Relaxed surfaces of Tb2Ir3Si (P63/mmc)

Miller indices refer to the conventional cell with roughly a = 5.6 Å, c = 7.9 Å. A slab's termination, or an adsorbate's site, needn't be the most stable one. Unless it was free, the lattice is the bulk crystal's, which may come from another functional.

A (10-12) slab (18 Ir, 6 Si and 12 Tb atoms), relaxed in RPBE:
36
Lattice="5.5803 0 0 0 12.5461 0 0 0 24.3678" pbc="T T F"
Tb 0 2.173 7.803
Tb 2.79 9.249 8.391
Ir 1.421 12.133 8.381
Ir 4.159 12.133 8.381
Ir 0 5.295 8.788
Si 0 7.66 9.193
Si 2.79 1.344 9.35
Tb 2.79 5.723 9.441
Ir 0 10.147 9.434
Ir 1.362 3.197 10.112
Ir 4.218 3.197 10.112
Tb 0 0.447 10.65
Tb 2.79 11.12 10.82
Ir 1.455 8.31 11.071
Ir 4.126 8.31 11.071
Tb 0 5.496 11.489
Ir 2.79 1.438 11.857
Si 2.79 3.927 12.184
Si 0 10.2 12.184
Ir 2.79 6.416 12.511
Tb 0 2.358 12.879
Ir 1.455 12.09 13.297
Ir 4.126 12.09 13.297
Tb 2.79 9.28 13.548
Tb 0 7.407 13.718
Ir 1.362 4.657 14.256
Ir 4.218 4.657 14.256
Tb 2.79 2.13 14.927
Ir 0 10.253 14.933
Si 2.79 6.51 15.018
Si 0 0.194 15.175
Ir 0 2.558 15.58
Ir 1.421 8.267 15.987
Ir 4.159 8.267 15.987
Tb 2.79 11.151 15.977
Tb 0 5.681 16.565

A (10-12) slab with H added as an adsorbate (1 H, 18 Ir, 6 Si and 12 Tb atoms), relaxed in RPBE with the first 23 atoms held:
37
Lattice="5.5803 0 0 0 12.5461 0 0 0 24.3678" pbc="T T F"
Tb 0 2.173 6.553
Tb 2.79 9.249 7.141
Ir 1.421 12.133 7.131
Ir 4.159 12.133 7.131
Ir 0 5.295 7.538
Si 0 7.66 7.943
Si 2.79 1.344 8.1
Tb 2.79 5.723 8.191
Ir 0 10.147 8.184
Ir 1.362 3.197 8.862
Ir 4.218 3.197 8.862
Tb 0 0.447 9.4
Tb 2.79 11.12 9.57
Ir 1.455 8.31 9.821
Ir 4.126 8.31 9.821
Tb 0 5.496 10.239
Ir 2.79 1.438 10.607
Si 2.79 3.927 10.934
Si 0 10.2 10.934
Ir 2.79 6.416 11.261
Tb 0 2.358 11.629
Ir 1.455 12.09 12.047
Ir 4.126 12.09 12.047
Tb 2.79 9.299 12.274
Tb 0 7.418 12.502
Ir 1.364 4.656 12.994
Ir 4.217 4.656 12.994
Tb 2.79 2.128 13.672
Ir 0 10.255 13.673
Si 2.79 6.487 13.773
Si 0 0.197 13.922
Ir 0 2.558 14.329
Tb 2.79 11.16 14.701
Ir 1.464 8.249 14.804
Ir 4.117 8.249 14.804
Tb 0 5.571 15.308
H 0 8.128 15.82

A (10-12) slab with H added as an adsorbate (1 H, 18 Ir, 6 Si and 12 Tb atoms), relaxed in RPBE with the first 23 atoms held:
37
Lattice="5.5803 0 0 0 12.5461 0 0 0 24.3678" pbc="T T F"
Tb 0 2.173 6.553
Tb 2.79 9.249 7.141
Ir 1.421 12.133 7.131
Ir 4.159 12.133 7.131
Ir 0 5.295 7.538
Si 0 7.66 7.943
Si 2.79 1.344 8.1
Tb 2.79 5.723 8.191
Ir 0 10.147 8.184
Ir 1.362 3.197 8.862
Ir 4.218 3.197 8.862
Tb 0 0.447 9.4
Tb 2.79 11.12 9.57
Ir 1.455 8.31 9.821
Ir 4.126 8.31 9.821
Tb 0 5.496 10.239
Ir 2.79 1.438 10.607
Si 2.79 3.927 10.934
Si 0 10.2 10.934
Ir 2.79 6.416 11.261
Tb 0 2.358 11.629
Ir 1.455 12.09 12.047
Ir 4.126 12.09 12.047
Tb 2.79 9.274 12.312
Tb 0 7.393 12.427
Ir 1.366 4.672 13.01
Ir 4.215 4.672 13.01
Tb 2.79 2.147 13.672
Ir 0 10.236 13.654
Si 2.79 6.537 13.772
Si 0 0.195 13.92
Ir 0 2.565 14.323
Tb 2.79 11.169 14.703
Ir 1.369 8.272 14.809
Ir 4.212 8.272 14.809
Tb 0 5.657 15.315
H 2.79 8.43 15.874

A (10-12) slab with H added as an adsorbate (1 H, 18 Ir, 6 Si and 12 Tb atoms), relaxed in RPBE with the first 23 atoms held:
37
Lattice="5.5803 0 0 0 12.5461 0 0 0 24.3678" pbc="T T F"
Tb 0 2.173 6.553
Tb 2.79 9.249 7.141
Ir 1.421 12.133 7.131
Ir 4.159 12.133 7.131
Ir 0 5.295 7.538
Si 0 7.66 7.943
Si 2.79 1.344 8.1
Tb 2.79 5.723 8.191
Ir 0 10.147 8.184
Ir 1.362 3.197 8.862
Ir 4.218 3.197 8.862
Tb 0 0.447 9.4
Tb 2.79 11.12 9.57
Ir 1.455 8.31 9.821
Ir 4.126 8.31 9.821
Tb 0 5.496 10.239
Ir 2.79 1.438 10.607
Si 2.79 3.927 10.934
Si 0 10.2 10.934
Ir 2.79 6.416 11.261
Tb 0 2.358 11.629
Ir 1.455 12.09 12.047
Ir 4.126 12.09 12.047
Tb 2.786 9.274 12.298
Tb 5.579 7.404 12.47
Ir 4.214 4.598 13.005
Ir 1.365 4.659 12.978
Tb 2.791 2.124 13.73
Ir 0.014 10.268 13.693
Si 2.803 6.503 13.766
Si 5.541 0.218 13.886
Ir 0.084 2.606 14.425
Ir 1.422 8.263 14.727
Ir 4.167 8.264 14.74
Tb 2.841 11.103 14.749
Tb 5.578 5.65 15.306
H 1.176 2.092 15.6

A (10-12) slab with H added as an adsorbate (1 H, 18 Ir, 6 Si and 12 Tb atoms), relaxed in RPBE with the first 23 atoms held:
37
Lattice="5.5803 0 0 0 12.5461 0 0 0 24.3678" pbc="T T F"
Tb 0 2.173 6.553
Tb 2.79 9.249 7.141
Ir 1.421 12.133 7.131
Ir 4.159 12.133 7.131
Ir 0 5.295 7.538
Si 0 7.66 7.943
Si 2.79 1.344 8.1
Tb 2.79 5.723 8.191
Ir 0 10.147 8.184
Ir 1.362 3.197 8.862
Ir 4.218 3.197 8.862
Tb 0 0.447 9.4
Tb 2.79 11.12 9.57
Ir 1.455 8.31 9.821
Ir 4.126 8.31 9.821
Tb 0 5.496 10.239
Ir 2.79 1.438 10.607
Si 2.79 3.927 10.934
Si 0 10.2 10.934
Ir 2.79 6.416 11.261
Tb 0 2.358 11.629
Ir 1.455 12.09 12.047
Ir 4.126 12.09 12.047
Tb 2.79 9.275 12.299
Tb 0 7.408 12.473
Ir 1.355 4.628 12.986
Ir 4.225 4.628 12.986
Ir 0 10.276 13.692
Tb 2.79 2.164 13.765
Si 2.79 6.508 13.766
Si 0 0.229 13.883
Ir 0 2.586 14.508
Ir 1.415 8.261 14.732
Ir 4.165 8.261 14.732
Tb 2.79 11.115 14.74
Tb 0 5.644 15.315
H 0 1.88 15.981

A (10-12) slab with O added as an adsorbate (18 Ir, 1 O, 6 Si and 12 Tb atoms), relaxed in RPBE with the first 23 atoms held:
37
Lattice="5.5803 0 0 0 12.5461 0 0 0 24.3678" pbc="T T F"
Tb 0 2.173 6.553
Tb 2.79 9.249 7.141
Ir 1.421 12.133 7.131
Ir 4.159 12.133 7.131
Ir 0 5.295 7.538
Si 0 7.66 7.943
Si 2.79 1.344 8.1
Tb 2.79 5.723 8.191
Ir 0 10.147 8.184
Ir 1.362 3.197 8.862
Ir 4.218 3.197 8.862
Tb 0 0.447 9.4
Tb 2.79 11.12 9.57
Ir 1.455 8.31 9.821
Ir 4.126 8.31 9.821
Tb 0 5.496 10.239
Ir 2.79 1.438 10.607
Si 2.79 3.927 10.934
Si 0 10.2 10.934
Ir 2.79 6.416 11.261
Tb 0 2.358 11.629
Ir 1.455 12.09 12.047
Ir 4.126 12.09 12.047
Tb 2.79 9.33 12.375
Tb 0 7.414 12.469
Ir 1.358 4.666 12.994
Ir 4.223 4.667 12.995
Ir 0 10.219 13.698
Si 2.79 6.492 13.752
Si 0 0.19 13.85
Tb 2.79 2.006 14.047
Ir 0 2.613 14.259
Ir 1.426 8.205 14.772
Ir 4.154 8.206 14.772
Tb 2.79 11.221 14.944
Tb 0 5.705 15.33
O 2.79 0.585 15.629

A (10-12) slab with O added as an adsorbate (18 Ir, 1 O, 6 Si and 12 Tb atoms), relaxed in RPBE with the first 23 atoms held:
37
Lattice="5.5803 0 0 0 12.5461 0 0 0 24.3678" pbc="T T F"
Tb 0 2.173 6.553
Tb 2.79 9.249 7.141
Ir 1.421 12.133 7.131
Ir 4.159 12.133 7.131
Ir 0 5.295 7.538
Si 0 7.66 7.943
Si 2.79 1.344 8.1
Tb 2.79 5.723 8.191
Ir 0 10.147 8.184
Ir 1.362 3.197 8.862
Ir 4.218 3.197 8.862
Tb 0 0.447 9.4
Tb 2.79 11.12 9.57
Ir 1.455 8.31 9.821
Ir 4.126 8.31 9.821
Tb 0 5.496 10.239
Ir 2.79 1.438 10.607
Si 2.79 3.927 10.934
Si 0 10.2 10.934
Ir 2.79 6.416 11.261
Tb 0 2.358 11.629
Ir 1.455 12.09 12.047
Ir 4.126 12.09 12.047
Tb 2.794 9.308 12.315
Tb 0 7.418 12.458
Ir 1.372 4.677 12.984
Ir 4.23 4.675 13.019
Ir 5.578 10.257 13.653
Tb 2.844 2.063 13.782
Si 2.783 6.524 13.754
Si 5.405 0.208 14.042
Ir 0.117 2.68 14.29
Ir 4.142 8.267 14.743
Ir 1.4 8.254 14.751
Tb 2.791 11.169 14.819
O 3.948 0.463 15.108
Tb 5.574 5.736 15.321

A (10-12) slab with CO added as an adsorbate (1 C, 18 Ir, 1 O, 6 Si and 12 Tb atoms), relaxed in RPBE with the first 23 atoms held:
38
Lattice="5.5803 0 0 0 12.5461 0 0 0 24.3678" pbc="T T F"
Tb 0 2.173 6.553
Tb 2.79 9.249 7.141
Ir 1.421 12.133 7.131
Ir 4.159 12.133 7.131
Ir 0 5.295 7.538
Si 0 7.66 7.943
Si 2.79 1.344 8.1
Tb 2.79 5.723 8.191
Ir 0 10.147 8.184
Ir 1.362 3.197 8.862
Ir 4.218 3.197 8.862
Tb 0 0.447 9.4
Tb 2.79 11.12 9.57
Ir 1.455 8.31 9.821
Ir 4.126 8.31 9.821
Tb 0 5.496 10.239
Ir 2.79 1.438 10.607
Si 2.79 3.927 10.934
Si 0 10.2 10.934
Ir 2.79 6.416 11.261
Tb 0 2.358 11.629
Ir 1.455 12.09 12.047
Ir 4.126 12.09 12.047
Tb 2.778 9.385 12.424
Tb 5.556 7.419 12.486
Ir 1.367 4.637 12.972
Ir 4.223 4.636 12.98
Tb 2.794 2.066 13.677
Ir 5.561 10.315 13.677
Si 2.811 6.42 13.792
Si 0 0.239 13.896
Ir 0.011 2.559 14.331
Ir 1.378 8.146 14.811
Ir 4.076 8.34 14.896
Tb 5.567 5.537 15.307
Tb 2.213 10.859 15.391
C 5.573 9.564 15.587
O 0.417 10.204 16.657

A (10-12) slab with CO added as an adsorbate (1 C, 18 Ir, 1 O, 6 Si and 12 Tb atoms), relaxed in RPBE with the first 23 atoms held:
38
Lattice="5.5803 0 0 0 12.5461 0 0 0 24.3678" pbc="T T F"
Tb 0 2.173 6.553
Tb 2.79 9.249 7.141
Ir 1.421 12.133 7.131
Ir 4.159 12.133 7.131
Ir 0 5.295 7.538
Si 0 7.66 7.943
Si 2.79 1.344 8.1
Tb 2.79 5.723 8.191
Ir 0 10.147 8.184
Ir 1.362 3.197 8.862
Ir 4.218 3.197 8.862
Tb 0 0.447 9.4
Tb 2.79 11.12 9.57
Ir 1.455 8.31 9.821
Ir 4.126 8.31 9.821
Tb 0 5.496 10.239
Ir 2.79 1.438 10.607
Si 2.79 3.927 10.934
Si 0 10.2 10.934
Ir 2.79 6.416 11.261
Tb 0 2.358 11.629
Ir 1.455 12.09 12.047
Ir 4.126 12.09 12.047
Tb 2.79 9.279 12.298
Tb 0 7.412 12.477
Ir 1.347 4.634 12.973
Ir 4.233 4.635 12.972
Tb 2.79 2.189 13.747
Ir 0 10.289 13.732
Si 2.789 6.497 13.765
Si 0.001 0.227 13.883
Ir 5.577 2.548 14.638
Ir 1.429 8.286 14.722
Ir 4.152 8.285 14.722
Tb 2.789 11.171 14.732
Tb 5.579 5.676 15.369
C 5.563 3.213 16.37
O 5.539 3.949 17.336

A (10-12) slab with CO added as an adsorbate (1 C, 18 Ir, 1 O, 6 Si and 12 Tb atoms), relaxed in RPBE with the first 23 atoms held:
38
Lattice="5.5803 0 0 0 12.5461 0 0 0 24.3678" pbc="T T F"
Tb 0 2.173 6.553
Tb 2.79 9.249 7.141
Ir 1.421 12.133 7.131
Ir 4.159 12.133 7.131
Ir 0 5.295 7.538
Si 0 7.66 7.943
Si 2.79 1.344 8.1
Tb 2.79 5.723 8.191
Ir 0 10.147 8.184
Ir 1.362 3.197 8.862
Ir 4.218 3.197 8.862
Tb 0 0.447 9.4
Tb 2.79 11.12 9.57
Ir 1.455 8.31 9.821
Ir 4.126 8.31 9.821
Tb 0 5.496 10.239
Ir 2.79 1.438 10.607
Si 2.79 3.927 10.934
Si 0 10.2 10.934
Ir 2.79 6.416 11.261
Tb 0 2.358 11.629
Ir 1.455 12.09 12.047
Ir 4.126 12.09 12.047
Tb 2.791 9.273 12.303
Tb 5.58 7.409 12.482
Ir 1.355 4.631 12.967
Ir 4.225 4.631 12.967
Ir 0 10.286 13.727
Tb 2.79 2.189 13.762
Si 2.79 6.497 13.777
Si 0.001 0.237 13.877
Ir 5.579 2.544 14.651
Ir 1.421 8.277 14.726
Ir 4.16 8.277 14.727
Tb 2.787 11.146 14.742
Tb 5.58 5.586 15.311
C 5.574 2.784 16.509
O 5.568 2.878 17.692

A (10-12) slab (18 Ir, 6 Si and 12 Tb atoms), relaxed in RPBE with the first 23 atoms held:
36
Lattice="5.5803 0 0 0 12.5461 0 0 0 24.3678" pbc="T T F"
Tb 0 2.173 6.553
Tb 2.79 9.249 7.141
Ir 1.421 12.133 7.131
Ir 4.159 12.133 7.131
Ir 0 5.295 7.538
Si 0 7.66 7.943
Si 2.79 1.344 8.1
Tb 2.79 5.723 8.191
Ir 0 10.147 8.184
Ir 1.362 3.197 8.862
Ir 4.218 3.197 8.862
Tb 0 0.447 9.4
Tb 2.79 11.12 9.57
Ir 1.455 8.31 9.821
Ir 4.126 8.31 9.821
Tb 0 5.496 10.239
Ir 2.79 1.438 10.607
Si 2.79 3.927 10.934
Si 0 10.2 10.934
Ir 2.79 6.416 11.261
Tb 0 2.358 11.629
Ir 1.455 12.09 12.047
Ir 4.126 12.09 12.047
Tb 2.791 9.281 12.299
Tb 0 7.408 12.468
Ir 1.362 4.659 13.006
Ir 4.218 4.658 13.005
Tb 2.789 2.137 13.689
Ir 5.58 10.254 13.676
Si 2.791 6.512 13.767
Si 5.579 0.195 13.922
Ir 5.579 2.558 14.325
Ir 1.425 8.271 14.735
Ir 4.157 8.27 14.735
Tb 2.784 11.155 14.727
Tb 5.579 5.693 15.317
